Relaxed point defects in Hf5PdGe2 (Cmcm)

Each is one defect in a periodic cell, named by the atoms that it adds and removes. Nearby atoms may have rearranged, and its site needn't be the most stable one. Unless it was free, the lattice is the bulk crystal's, which may come from another functional.

One interstitial N atom (Ge12Hf30NPd6), relaxed in r2SCAN with the lattice free:
49
Lattice="0 7.9454 -5.49 6.9785 3.9579 -11.0008 -6.9785 3.9579 -11.0008" pbc="T T T"
Pd 0.021 11.162 -23.38
Hf 0.021 14.013 -23.339
Hf 0.021 9.782 -20.63
Pd 0.021 12.571 -20.637
Hf -2.321 11.887 -19.255
Hf 2.364 11.887 -19.255
Ge -4.248 10.36 -17.883
Ge 4.291 10.36 -17.883
Pd 0.021 11.203 -17.873
Hf -1.634 8.882 -17.84
Hf 1.677 8.882 -17.84
Hf -4.542 7.914 -16.51
N 0.021 7.914 -16.51
Hf 4.585 7.914 -16.51
Hf -2.331 11.875 -16.511
Hf 2.374 11.875 -16.511
Hf -1.634 6.947 -15.181
Hf 1.677 6.947 -15.181
Hf 0.021 9.761 -15.171
Ge -4.248 5.469 -15.138
Ge 4.291 5.469 -15.138
Ge -2.709 9.472 -15.099
Ge 2.751 9.472 -15.099
Hf -5.242 10.865 -15.116
Hf 5.285 10.865 -15.116
Hf -4.632 7.899 -13.758
Hf 4.674 7.899 -13.758
Hf -5.244 4.963 -12.385
Hf 5.287 4.963 -12.385
Hf 0.021 6.046 -12.391
Ge -2.679 6.396 -12.394
Ge 2.721 6.396 -12.394
Hf -1.694 8.951 -12.394
Hf 1.736 8.951 -12.394
Ge -4.227 10.345 -12.411
Ge 4.27 10.344 -12.411
Hf -4.605 7.941 -10.999
Hf 4.647 7.941 -10.999
Pd 0.021 4.667 -9.64
Ge -4.257 5.475 -9.626
Ge 4.3 5.475 -9.626
Hf -1.692 6.908 -9.635
Hf 1.735 6.908 -9.635
Hf -2.304 3.972 -8.262
Hf 2.347 3.972 -8.262
Pd 0.021 3.251 -6.852
Hf 0.021 6.035 -6.858
Hf 0.021 1.878 -4.161
Pd 0.021 4.662 -4.167
